Relaxed structures from a DFT study of the aqueous equilibrium [Cr(NH3)4(H2O)2]³⁺ + NH3 ⇌ [Cr(NH3)5(H2O)]³⁺ + H2O

They can include metastable forms and fragments. Learned potentials proposed many of the starting structures.

A dissolved species (1 Cr, 17 H, 5 N and 1 O atoms, charge +3, quartet), relaxed in B3LYP-D4 in a continuum of water:
24
pbc="F F F"
Cr -0.08 0.001 0.021
N -0.035 -1.765 -1.088
H -0.309 -1.644 -2.068
H -0.672 -2.466 -0.694
H 0.895 -2.196 -1.101
N -0.137 1.707 1.222
H 0.791 2.017 1.527
H -0.574 2.513 0.764
H -0.679 1.533 2.076
N 0.874 -1.02 1.57
H 1.573 -1.689 1.23
H 1.365 -0.403 2.226
H 0.205 -1.561 2.128
N -1.032 0.973 -1.558
H -0.642 0.722 -2.473
H -0.981 1.995 -1.496
H -2.029 0.736 -1.592
N 1.735 0.595 -0.757
H 1.736 1.591 -1.002
H 1.983 0.088 -1.613
H 2.513 0.459 -0.103
O -1.939 -0.46 0.764
H -2.055 -0.627 1.715
H -2.507 -1.1 0.302

A dissolved species (1 Cr, 17 H, 5 N and 1 O atoms, charge +3, quartet), relaxed in B3LYP-D4 in a continuum of water:
24
pbc="F F F"
Cr 0.068 -0.03 -0.034
N -0.844 -1.71 -0.867
H -1.065 -2.444 -0.186
H -0.242 -2.144 -1.575
H -1.726 -1.483 -1.339
N -0.145 0.95 -1.861
H -0.958 0.631 -2.398
H -0.247 1.966 -1.766
H 0.676 0.793 -2.455
N 0.289 -0.977 1.811
H 0.183 -0.331 2.6
H 1.219 -1.399 1.905
H -0.389 -1.731 1.965
N -1.77 0.655 0.6
H -2.376 -0.111 0.914
H -1.696 1.304 1.391
H -2.289 1.151 -0.133
N 1.029 1.672 0.697
H 0.423 2.499 0.695
H 1.845 1.916 0.125
H 1.374 1.57 1.658
O 1.862 -0.786 -0.689
H 2.103 -1.698 -0.448
H 2.677 -0.262 -0.612

A dissolved species (1 Cr, 17 H, 5 N and 1 O atoms, charge +3, quartet), relaxed in B3LYP-D4 in a continuum of water:
24
pbc="F F F"
Cr 0.009 0.045 -0.068
N -0.77 -1.273 -1.483
H -0.564 -2.254 -1.268
H -1.788 -1.208 -1.583
H -0.377 -1.09 -2.413
N -1.794 1.092 -0.054
H -1.868 1.783 0.7
H -1.925 1.607 -0.931
H -2.608 0.476 0.042
N -0.703 -1.145 1.457
H -0.926 -0.603 2.298
H -1.566 -1.636 1.197
H -0.038 -1.869 1.749
N 0.857 1.333 1.337
H 0.166 1.866 1.876
H 1.435 0.837 2.025
H 1.469 2.023 0.888
N 1.83 -0.973 -0.114
H 2.571 -0.391 -0.52
H 2.155 -1.242 0.821
H 1.807 -1.836 -0.668
O 0.6 1.253 -1.62
H 0.684 2.212 -1.481
H 1.346 0.992 -2.187

A dissolved species with 12 outer waters (1 Cr, 41 H, 5 N and 13 O atoms, charge +3, quartet), relaxed in B3LYP-D4 in a continuum of water:
60
pbc="F F F"
Cr -0.595 -1.149 -0.634
N -1.528 -2.62 -1.783
H -1.399 -2.438 -2.782
H -1.177 -3.565 -1.608
H -2.543 -2.638 -1.606
N -2.255 0.089 -0.834
H -2.47 0.559 0.055
H -2.109 0.819 -1.536
H -3.096 -0.435 -1.105
N -1.414 -2.007 1.068
H -1.056 -1.585 1.938
H -2.434 -1.905 1.109
H -1.22 -3.01 1.122
N 0.316 0.316 0.52
H -0.342 0.992 0.915
H 0.826 -0.086 1.307
H 0.998 0.846 -0.024
N 1.084 -2.375 -0.4
H 1.702 -2.06 0.363
H 0.835 -3.348 -0.198
H 1.665 -2.388 -1.245
O 0.177 -0.318 -2.306
H 0.158 0.693 -2.321
H 1.125 -0.567 -2.502
O 2.726 -0.993 -2.592
H 3.155 -0.787 -3.437
H 3.168 -0.42 -1.916
O -4.357 -2.15 -0.938
H -5.247 -2.206 -1.313
H -4.475 -1.814 -0.02
O 1.887 0.655 3.492
H 2.388 0.711 4.32
H 2.399 0.046 2.901
O 3.72 0.529 -0.55
H 3.236 1.395 -0.511
H 4.661 0.758 -0.595
O 2.231 2.818 -0.423
H 1.949 2.949 0.523
H 2.738 3.61 -0.658
O 1.457 3.051 2.165
H 1.611 2.204 2.65
H 0.501 3.202 2.227
O 0.137 2.293 -2.208
H 0.868 2.558 -1.606
H 0.306 2.756 -3.061
O -0.678 -0.381 3.513
H -0.93 -0.664 4.404
H 0.233 -0.009 3.596
O -4.419 -1.049 1.586
H -4.625 -1.5 2.418
H -3.818 -0.302 1.824
O -2.581 0.954 2.057
H -2.894 1.749 2.513
H -1.894 0.559 2.648
O 2.968 -1.001 1.606
H 3.321 -0.454 0.86
H 3.704 -1.566 1.884
O 0.606 3.606 -4.603
H -0.181 4.058 -4.947
H 0.88 3.015 -5.322
